Relaxed structures from a DFT study of CH3C(CH2)(CH3)N adsorbed on Si-terminated tetragonal MoSi2(112) precovered with 7.3 N per nm²

They can include metastable forms and reference structures, such as a clean host or a free molecule. Learned potentials proposed many of the starting structures, and made any amorphous part.

A slab (Mo24N9Si60), relaxed in rev-vdW-DF2 with the first 48 atoms held:
93
Lattice="12.8556 0 0 -3.222 9.6417 0 0 0 22.5" pbc="T T F"
Si 3.178 3.18 6
Si 9.606 3.18 6
Si -0.039 6.394 6
Si 6.389 6.394 6
Si 3.172 9.608 6
Si 9.6 9.608 6
Si 5.609 2.397 6.673
Si 12.036 2.397 6.673
Si 2.392 5.611 6.673
Si 8.82 5.611 6.673
Si -0.825 8.825 6.673
Si 5.603 8.825 6.673
Mo 1.581 1.583 7.321
Mo 8.009 1.583 7.321
Mo 4.793 4.797 7.321
Mo 11.22 4.797 7.321
Mo 1.576 8.011 7.321
Mo 8.004 8.011 7.321
Si 3.982 0.769 7.968
Si 10.41 0.769 7.968
Si 0.765 3.983 7.968
Si 7.193 3.983 7.968
Si 3.977 7.197 7.968
Si 10.404 7.197 7.968
Si 3.196 3.199 8.641
Si 9.624 3.199 8.641
Si -0.02 6.413 8.641
Si 6.407 6.413 8.641
Si 3.191 9.627 8.641
Si 9.619 9.627 8.641
Mo 5.597 2.385 9.289
Mo 12.024 2.385 9.289
Mo 2.38 5.599 9.289
Mo 8.808 5.599 9.289
Mo -0.836 8.813 9.289
Mo 5.591 8.813 9.289
Si 1.57 1.571 9.937
Si 7.997 1.571 9.937
Si 4.781 4.785 9.937
Si 11.209 4.785 9.937
Si 1.564 7.999 9.937
Si 7.992 7.999 9.937
Si 4 0.787 10.609
Si 10.428 0.787 10.609
Si 0.784 4.001 10.609
Si 7.212 4.001 10.609
Si 3.995 7.215 10.609
Si 10.423 7.215 10.609
Mo 3.172 3.173 11.233
Mo 6.41 6.417 11.245
Mo 9.591 3.214 11.32
Mo -0.006 6.393 11.333
Mo 9.613 9.609 11.253
Mo 3.185 9.617 11.369
Si 5.584 2.381 11.926
Si 12.003 2.418 11.929
Si 2.403 5.58 11.918
Si 8.8 5.666 11.861
Si -0.793 8.79 11.883
Si 5.621 8.828 11.942
Si 1.577 1.578 12.428
Si 4.791 4.82 12.371
Si 8.05 8.084 12.507
Si 8.072 1.649 12.728
Si -1.576 4.86 12.662
Si 1.663 8.043 12.746
Mo 3.952 0.809 13.201
Mo 10.482 0.824 13.237
Mo 0.798 3.911 13.202
Mo 7.093 4.069 13.174
Mo 4.053 7.18 13.184
Mo -2.413 7.252 13.198
Si -3.013 9.485 13.809
Si 9.459 3.657 13.943
Si 6.043 6.098 14.031
Si 0.326 6.243 14.037
Si 6.511 0.147 14.064
Si 2.808 2.794 14.075
Si -0.686 8.844 14.482
Si -0.803 2.482 14.63
Si 5.417 2.922 14.607
Si 6.036 8.71 14.603
N 8.492 4.827 14.727
Si 3.164 5.401 14.699
N 12.127 0.76 14.829
N 10.329 2.487 14.772
Si 8.625 6.543 14.797
N -0.855 7.18 14.815
N 5.429 1.211 14.872
N 1.464 5.321 14.908
N 4.322 8.689 14.876
N 3.881 3.79 15.048
N 6.975 7.184 15.056

A slab (Mo24N9Si60), relaxed in rev-vdW-DF2 with the first 48 atoms held:
93
Lattice="12.8556 0 0 -3.222 9.6417 0 0 0 22.5" pbc="T T F"
Si 3.178 3.18 6
Si 9.606 3.18 6
Si -0.039 6.394 6
Si 6.389 6.394 6
Si 3.172 9.608 6
Si 9.6 9.608 6
Si 5.609 2.397 6.673
Si 12.036 2.397 6.673
Si 2.392 5.611 6.673
Si 8.82 5.611 6.673
Si -0.825 8.825 6.673
Si 5.603 8.825 6.673
Mo 1.581 1.583 7.321
Mo 8.009 1.583 7.321
Mo 4.793 4.797 7.321
Mo 11.22 4.797 7.321
Mo 1.576 8.011 7.321
Mo 8.004 8.011 7.321
Si 3.982 0.769 7.968
Si 10.41 0.769 7.968
Si 0.765 3.983 7.968
Si 7.193 3.983 7.968
Si 3.977 7.197 7.968
Si 10.404 7.197 7.968
Si 3.196 3.199 8.641
Si 9.624 3.199 8.641
Si -0.02 6.413 8.641
Si 6.407 6.413 8.641
Si 3.191 9.627 8.641
Si 9.619 9.627 8.641
Mo 5.597 2.385 9.289
Mo 12.024 2.385 9.289
Mo 2.38 5.599 9.289
Mo 8.808 5.599 9.289
Mo -0.836 8.813 9.289
Mo 5.591 8.813 9.289
Si 1.57 1.571 9.937
Si 7.997 1.571 9.937
Si 4.781 4.785 9.937
Si 11.209 4.785 9.937
Si 1.564 7.999 9.937
Si 7.992 7.999 9.937
Si 4 0.787 10.609
Si 10.428 0.787 10.609
Si 0.784 4.001 10.609
Si 7.212 4.001 10.609
Si 3.995 7.215 10.609
Si 10.423 7.215 10.609
Mo 3.19 3.189 11.242
Mo 9.597 9.608 11.18
Mo -0.01 6.397 11.34
Mo 6.408 6.412 11.259
Mo 6.4 0.006 11.35
Mo 9.63 3.193 11.371
Si 12.033 2.35 11.91
Si 5.591 2.438 11.897
Si 2.414 5.583 11.9
Si 8.825 5.616 11.942
Si -0.86 8.805 11.911
Si 5.595 8.835 11.913
Si 1.585 1.579 12.359
Si 8.062 8.044 12.425
Si 4.84 4.855 12.481
Si 8.068 1.669 12.735
Si -1.585 4.875 12.687
Si 1.642 8.08 12.687
Mo 3.896 0.837 13.188
Mo 0.817 3.928 13.209
Mo 7.184 4.086 13.206
Mo 4.016 7.178 13.154
Mo 10.43 7.21 13.218
Mo 10.463 0.681 13.265
Si 6.308 6.41 13.863
Si 6.334 0.274 14.007
Si 0.208 6.584 13.991
Si 2.808 2.83 14.054
Si 9.95 3.195 14.05
Si 8.666 5.822 14.519
Si 5.731 8.724 14.501
Si -0.093 2.051 14.631
Si 2.945 5.461 14.635
Si 8.897 8.9 14.632
Si -1.037 9.326 14.603
Si 5.423 3.14 14.716
N 5.342 1.417 14.82
N 11.048 2.123 14.843
N 1.205 5.427 14.802
N -0.952 7.593 14.773
N 4.041 8.729 14.803
N 8.828 4.166 14.898
N 0.566 0.402 15.03
N 3.799 3.889 15.04
N 9.153 7.3 15.209

A slab (Mo24N9Si60), relaxed in rev-vdW-DF2 with the first 48 atoms held:
93
Lattice="12.8556 0 0 -3.222 9.6417 0 0 0 22.5" pbc="T T F"
Si 3.178 3.18 6
Si 9.606 3.18 6
Si -0.039 6.394 6
Si 6.389 6.394 6
Si 3.172 9.608 6
Si 9.6 9.608 6
Si 5.609 2.397 6.673
Si 12.036 2.397 6.673
Si 2.392 5.611 6.673
Si 8.82 5.611 6.673
Si -0.825 8.825 6.673
Si 5.603 8.825 6.673
Mo 1.581 1.583 7.321
Mo 8.009 1.583 7.321
Mo 4.793 4.797 7.321
Mo 11.22 4.797 7.321
Mo 1.576 8.011 7.321
Mo 8.004 8.011 7.321
Si 3.982 0.769 7.968
Si 10.41 0.769 7.968
Si 0.765 3.983 7.968
Si 7.193 3.983 7.968
Si 3.977 7.197 7.968
Si 10.404 7.197 7.968
Si 3.196 3.199 8.641
Si 9.624 3.199 8.641
Si -0.02 6.413 8.641
Si 6.407 6.413 8.641
Si 3.191 9.627 8.641
Si 9.619 9.627 8.641
Mo 5.597 2.385 9.289
Mo 12.024 2.385 9.289
Mo 2.38 5.599 9.289
Mo 8.808 5.599 9.289
Mo -0.836 8.813 9.289
Mo 5.591 8.813 9.289
Si 1.57 1.571 9.937
Si 7.997 1.571 9.937
Si 4.781 4.785 9.937
Si 11.209 4.785 9.937
Si 1.564 7.999 9.937
Si 7.992 7.999 9.937
Si 4 0.787 10.609
Si 10.428 0.787 10.609
Si 0.784 4.001 10.609
Si 7.212 4.001 10.609
Si 3.995 7.215 10.609
Si 10.423 7.215 10.609
Mo 3.172 3.197 11.171
Mo 9.582 3.223 11.338
Mo -0.014 6.389 11.333
Mo 6.414 6.406 11.262
Mo 9.634 9.627 11.286
Mo 3.202 9.608 11.367
Si 5.554 2.376 11.929
Si 12.009 2.382 11.945
Si 2.36 5.565 11.916
Si 8.791 5.68 11.869
Si -0.8 8.798 11.893
Si 5.612 8.794 11.959
Si 1.671 1.622 12.329
Si 4.792 4.801 12.363
Si 8.08 8.111 12.541
Si 11.232 4.836 12.604
Si 8.053 1.63 12.734
Si 1.635 8.009 12.684
Mo 3.973 0.751 13.113
Mo 10.458 0.811 13.235
Mo 7.057 4.042 13.21
Mo 3.997 7.123 13.226
Mo -2.381 7.298 13.24
Mo 0.8 3.898 13.264
Si 9.434 3.628 13.938
Si 6.558 0.053 14.046
Si 0.01 6.069 13.978
Si -2.726 9.613 13.996
Si 5.974 6.03 14.132
Si 2.989 4.994 14.365
Si 5.327 2.717 14.51
Si -0.388 8.754 14.472
Si 2.361 2.452 14.55
Si 12.024 2.455 14.609
Si 6.089 8.696 14.643
N 8.468 4.818 14.699
N 12.096 0.743 14.784
N 10.319 2.5 14.8
Si 8.627 6.54 14.763
N 2.126 0.708 14.858
N 5.392 1.021 14.86
N 4.375 8.609 14.878
N 3.746 3.431 15.012
N -0.741 7.193 15.025
N 6.972 7.154 15.059

A slab (Mo24N9Si60), relaxed in rev-vdW-DF2 with the first 48 atoms held:
93
Lattice="12.8556 0 0 -3.222 9.6417 0 0 0 22.5" pbc="T T F"
Si 3.178 3.18 6
Si 9.606 3.18 6
Si -0.039 6.394 6
Si 6.389 6.394 6
Si 3.172 9.608 6
Si 9.6 9.608 6
Si 5.609 2.397 6.673
Si 12.036 2.397 6.673
Si 2.392 5.611 6.673
Si 8.82 5.611 6.673
Si -0.825 8.825 6.673
Si 5.603 8.825 6.673
Mo 1.581 1.583 7.321
Mo 8.009 1.583 7.321
Mo 4.793 4.797 7.321
Mo 11.22 4.797 7.321
Mo 1.576 8.011 7.321
Mo 8.004 8.011 7.321
Si 3.982 0.769 7.968
Si 10.41 0.769 7.968
Si 0.765 3.983 7.968
Si 7.193 3.983 7.968
Si 3.977 7.197 7.968
Si 10.404 7.197 7.968
Si 3.196 3.199 8.641
Si 9.624 3.199 8.641
Si -0.02 6.413 8.641
Si 6.407 6.413 8.641
Si 3.191 9.627 8.641
Si 9.619 9.627 8.641
Mo 5.597 2.385 9.289
Mo 12.024 2.385 9.289
Mo 2.38 5.599 9.289
Mo 8.808 5.599 9.289
Mo -0.836 8.813 9.289
Mo 5.591 8.813 9.289
Si 1.57 1.571 9.937
Si 7.997 1.571 9.937
Si 4.781 4.785 9.937
Si 11.209 4.785 9.937
Si 1.564 7.999 9.937
Si 7.992 7.999 9.937
Si 4 0.787 10.609
Si 10.428 0.787 10.609
Si 0.784 4.001 10.609
Si 7.212 4.001 10.609
Si 3.995 7.215 10.609
Si 10.423 7.215 10.609
Mo 3.186 3.187 11.208
Mo 6.397 6.402 11.208
Mo 9.608 9.615 11.208
Mo 9.621 3.198 11.371
Mo -0.023 6.412 11.371
Mo 3.188 9.626 11.371
Si 5.597 2.408 11.922
Si 12.047 2.385 11.925
Si 2.403 5.599 11.925
Si 8.808 5.622 11.922
Si -0.836 8.836 11.922
Si 5.614 8.813 11.925
Si 1.601 1.604 12.371
Si 4.813 4.818 12.371
Si 8.024 8.032 12.371
Si 8.085 1.658 12.755
Si -1.559 4.872 12.755
Si 1.652 8.086 12.754
Mo 10.479 0.726 13.192
Mo 3.937 0.838 13.194
Mo 0.835 3.94 13.192
Mo 7.148 4.052 13.193
Mo 4.046 7.154 13.192
Mo 10.359 7.266 13.193
Si 6.574 0.151 14.061
Si 2.799 2.803 14.091
Si 9.785 3.366 14.061
Si 6.01 6.018 14.091
Si 0.141 6.578 14.06
Si 9.221 9.231 14.09
Si -0.28 2.182 14.628
Si 5.392 2.946 14.634
Si 2.932 5.395 14.627
Si 8.602 6.161 14.634
Si 6.142 8.61 14.628
Si -1.04 9.374 14.634
N 5.442 1.208 14.838
N 10.837 2.235 14.841
N 8.653 4.422 14.837
N 1.194 5.449 14.842
N -0.992 7.634 14.836
N 4.404 8.662 14.841
N 0.604 0.607 15.075
N 3.815 3.82 15.075
N 7.026 7.035 15.075

A slab (C4H8Mo24N10Si60), relaxed in rev-vdW-DF2 with the first 48 atoms held:
106
Lattice="12.8556 0 0 -3.222 9.6417 0 0 0 25" pbc="T T F"
Si 3.178 3.18 6
Si 9.606 3.18 6
Si -0.039 6.394 6
Si 6.389 6.394 6
Si 3.172 9.608 6
Si 9.6 9.608 6
Si 5.609 2.397 6.673
Si 12.036 2.397 6.673
Si 2.392 5.611 6.673
Si 8.82 5.611 6.673
Si -0.825 8.825 6.673
Si 5.603 8.825 6.673
Mo 1.581 1.583 7.321
Mo 8.009 1.583 7.321
Mo 4.793 4.797 7.321
Mo 11.22 4.797 7.321
Mo 1.576 8.011 7.321
Mo 8.004 8.011 7.321
Si 3.982 0.769 7.968
Si 10.41 0.769 7.968
Si 0.765 3.983 7.968
Si 7.193 3.983 7.968
Si 3.977 7.197 7.968
Si 10.404 7.197 7.968
Si 3.196 3.199 8.641
Si 9.624 3.199 8.641
Si -0.02 6.413 8.641
Si 6.407 6.413 8.641
Si 3.191 9.627 8.641
Si 9.619 9.627 8.641
Mo 5.597 2.385 9.289
Mo 12.024 2.385 9.289
Mo 2.38 5.599 9.289
Mo 8.808 5.599 9.289
Mo -0.836 8.813 9.289
Mo 5.591 8.813 9.289
Si 1.57 1.571 9.937
Si 7.997 1.571 9.937
Si 4.781 4.785 9.937
Si 11.209 4.785 9.937
Si 1.564 7.999 9.937
Si 7.992 7.999 9.937
Si 4 0.787 10.609
Si 10.428 0.787 10.609
Si 0.784 4.001 10.609
Si 7.212 4.001 10.609
Si 3.995 7.215 10.609
Si 10.423 7.215 10.609
Mo -0.039 6.418 11.161
Mo 9.626 3.216 11.254
Mo 3.196 9.607 11.262
Mo 9.616 9.615 11.3
Mo 3.216 3.165 11.37
Mo 6.367 6.421 11.375
Si 12.036 2.384 11.906
Si 2.33 5.572 11.94
Si -0.864 8.796 11.89
Si 5.582 8.877 11.883
Si 5.63 2.36 11.954
Si 8.819 5.606 11.981
Si -1.541 4.89 12.378
Si 1.594 7.987 12.359
Si 8.102 1.681 12.513
Si 1.617 1.624 12.708
Si 8.065 8.034 12.672
Si 4.849 4.822 12.768
Mo 0.746 3.968 13.078
Mo 4.008 0.693 13.228
Mo 10.45 0.821 13.207
Mo 7.27 3.993 13.238
Mo -2.385 7.198 13.22
Mo 3.839 7.213 13.25
Si -3.137 9.458 13.829
Si 10.301 3.088 14.024
Si 3.36 3.27 14.039
Si 6.298 6.809 13.969
Si 2.739 9.206 14.158
Si -0.195 8.135 14.262
Si 2.016 5.884 14.534
Si 6.113 2.227 14.621
Si 8.618 0.038 14.689
N 8.941 3.825 14.691
N 5.265 7.951 14.732
N -0.994 3.877 14.836
Si -1.088 5.66 14.805
N 12.117 0.994 14.874
N 4.391 2.169 14.878
N 2.098 4.154 14.895
Si 8.882 5.506 14.884
N 7.211 5.727 14.872
Si 0.244 2.578 15.007
N 0.419 6.573 15.026
N 6.987 0.685 15.06
N 10.286 6.287 15.412
C 12.172 0.846 16.424
H -2.781 8.604 16.433
H 8.309 8.419 16.532
H 1.487 1.247 16.696
C 0.532 1.797 16.684
H 10.033 0.797 16.812
H 10.704 2.448 16.784
C 9.159 9.045 16.853
C 10.912 1.408 17.074
H 0.459 2.425 17.581
H 9.224 8.99 17.95
H 11.033 1.376 18.167

A slab (C4H8Mo24N10Si60), relaxed in rev-vdW-DF2 with the first 48 atoms held:
106
Lattice="12.8556 0 0 -3.222 9.6417 0 0 0 25" pbc="T T F"
Si 3.178 3.18 6
Si 9.606 3.18 6
Si -0.039 6.394 6
Si 6.389 6.394 6
Si 3.172 9.608 6
Si 9.6 9.608 6
Si 5.609 2.397 6.673
Si 12.036 2.397 6.673
Si 2.392 5.611 6.673
Si 8.82 5.611 6.673
Si -0.825 8.825 6.673
Si 5.603 8.825 6.673
Mo 1.581 1.583 7.321
Mo 8.009 1.583 7.321
Mo 4.793 4.797 7.321
Mo 11.22 4.797 7.321
Mo 1.576 8.011 7.321
Mo 8.004 8.011 7.321
Si 3.982 0.769 7.968
Si 10.41 0.769 7.968
Si 0.765 3.983 7.968
Si 7.193 3.983 7.968
Si 3.977 7.197 7.968
Si 10.404 7.197 7.968
Si 3.196 3.199 8.641
Si 9.624 3.199 8.641
Si -0.02 6.413 8.641
Si 6.407 6.413 8.641
Si 3.191 9.627 8.641
Si 9.619 9.627 8.641
Mo 5.597 2.385 9.289
Mo 12.024 2.385 9.289
Mo 2.38 5.599 9.289
Mo 8.808 5.599 9.289
Mo -0.836 8.813 9.289
Mo 5.591 8.813 9.289
Si 1.57 1.571 9.937
Si 7.997 1.571 9.937
Si 4.781 4.785 9.937
Si 11.209 4.785 9.937
Si 1.564 7.999 9.937
Si 7.992 7.999 9.937
Si 4 0.787 10.609
Si 10.428 0.787 10.609
Si 0.784 4.001 10.609
Si 7.212 4.001 10.609
Si 3.995 7.215 10.609
Si 10.423 7.215 10.609
Mo -0.028 6.383 11.227
Mo 6.396 6.408 11.241
Mo 3.173 9.619 11.206
Mo 3.214 3.217 11.292
Mo 9.621 3.214 11.259
Mo 9.602 9.603 11.3
Si 5.634 2.378 11.948
Si 2.385 5.586 11.874
Si 12.055 2.381 12.039
Si 8.81 5.619 11.975
Si -0.857 8.836 11.95
Si 5.532 8.802 11.994
Si 1.547 8.064 12.342
Si 8.053 1.626 12.434
Si 11.177 4.822 12.432
Si 4.959 4.778 12.534
Si 7.88 8.063 12.627
Si 1.64 1.636 12.653
Mo -2.374 7.233 13.122
Mo 4.036 0.772 13.163
Mo 10.339 0.85 13.17
Mo 7.321 3.959 13.221
Mo 3.829 7.243 13.226
Mo 0.854 4.051 13.258
Si -0.486 6.018 14.029
Si 9.401 2.958 14.112
Si 2.748 9.277 14.064
Si 3.269 3.581 14.181
N 4.294 5.21 14.191
N 8.544 7.571 14.255
Si 1.847 6.321 14.395
Si 6.034 2.176 14.512
Si 9.381 9.146 14.505
Si -0.314 8.744 14.618
Si -0.814 2.586 14.67
Si 5.326 9.432 14.679
N 4.321 2.362 14.816
Si 8.56 5.836 14.766
Si 5.596 6.16 14.86
N -1.97 8.511 14.935
N 11.841 0.899 14.983
N 0.418 7.166 15.041
N 6.972 0.65 15.062
N 6.977 5.299 15.089
N 5.141 7.749 15.074
N 10.587 3.426 15.284
H 10.549 6.34 16.094
C 9.74 5.606 16.231
C 10.316 4.197 16.53
H 8.334 3.32 16.808
H -0.48 4.9 16.78
H 9.171 5.949 17.116
C 9.293 3.389 17.348
C -1.244 4.337 17.337
H 9.671 2.37 17.523
H -0.835 3.344 17.588
H 9.102 3.87 18.319
H -1.442 4.872 18.277

A slab (Mo24N9Si60), relaxed in rev-vdW-DF2 with the first 48 atoms held:
93
Lattice="12.8556 0 0 -3.222 9.6417 0 0 0 25" pbc="T T F"
Si 3.178 3.18 6
Si 9.606 3.18 6
Si -0.039 6.394 6
Si 6.389 6.394 6
Si 3.172 9.608 6
Si 9.6 9.608 6
Si 5.609 2.397 6.673
Si 12.036 2.397 6.673
Si 2.392 5.611 6.673
Si 8.82 5.611 6.673
Si -0.825 8.825 6.673
Si 5.603 8.825 6.673
Mo 1.581 1.583 7.321
Mo 8.009 1.583 7.321
Mo 4.793 4.797 7.321
Mo 11.22 4.797 7.321
Mo 1.576 8.011 7.321
Mo 8.004 8.011 7.321
Si 3.982 0.769 7.968
Si 10.41 0.769 7.968
Si 0.765 3.983 7.968
Si 7.193 3.983 7.968
Si 3.977 7.197 7.968
Si 10.404 7.197 7.968
Si 3.196 3.199 8.641
Si 9.624 3.199 8.641
Si -0.02 6.413 8.641
Si 6.407 6.413 8.641
Si 3.191 9.627 8.641
Si 9.619 9.627 8.641
Mo 5.597 2.385 9.289
Mo 12.024 2.385 9.289
Mo 2.38 5.599 9.289
Mo 8.808 5.599 9.289
Mo -0.836 8.813 9.289
Mo 5.591 8.813 9.289
Si 1.57 1.571 9.937
Si 7.997 1.571 9.937
Si 4.781 4.785 9.937
Si 11.209 4.785 9.937
Si 1.564 7.999 9.937
Si 7.992 7.999 9.937
Si 4 0.787 10.609
Si 10.428 0.787 10.609
Si 0.784 4.001 10.609
Si 7.212 4.001 10.609
Si 3.995 7.215 10.609
Si 10.423 7.215 10.609
Mo -0.029 6.38 11.231
Mo 6.393 6.414 11.23
Mo 3.176 9.614 11.212
Mo 3.206 3.221 11.304
Mo 9.631 3.211 11.262
Mo 9.607 9.607 11.308
Si -0.776 2.361 11.948
Si 5.632 2.375 11.946
Si 2.385 5.588 11.878
Si 8.802 5.619 11.912
Si -0.863 8.809 11.966
Si 5.518 8.815 11.991
Si 1.549 8.065 12.344
Si 8.066 1.638 12.478
Si 4.961 4.778 12.534
Si 11.21 4.797 12.465
Si 7.857 8.111 12.546
Si 1.654 1.635 12.681
Mo 4.035 0.763 13.169
Mo 10.349 0.872 13.176
Mo 7.31 3.939 13.172
Mo -2.384 7.142 13.183
Mo 3.852 7.24 13.243
Mo 0.842 4.078 13.295
Si 9.598 3.186 13.906
Si 2.755 9.271 14.072
Si 3.301 3.59 14.204
N 4.371 5.214 14.216
Si -0.524 5.979 14.216
N 8.462 7.693 14.186
Si 8.639 5.885 14.442
Si 1.85 6.357 14.38
Si 9.417 9.188 14.441
Si 6.044 2.174 14.519
Si -0.843 2.559 14.464
Si -0.324 8.752 14.643
Si 5.332 9.417 14.682
N 4.333 2.35 14.827
N 11.839 0.925 14.941
Si 5.71 6.158 14.853
N -1.977 8.531 14.96
N 6.986 0.645 15.062
N 7.144 5.341 15.072
N 0.44 7.189 15.077
N 5.184 7.73 15.064
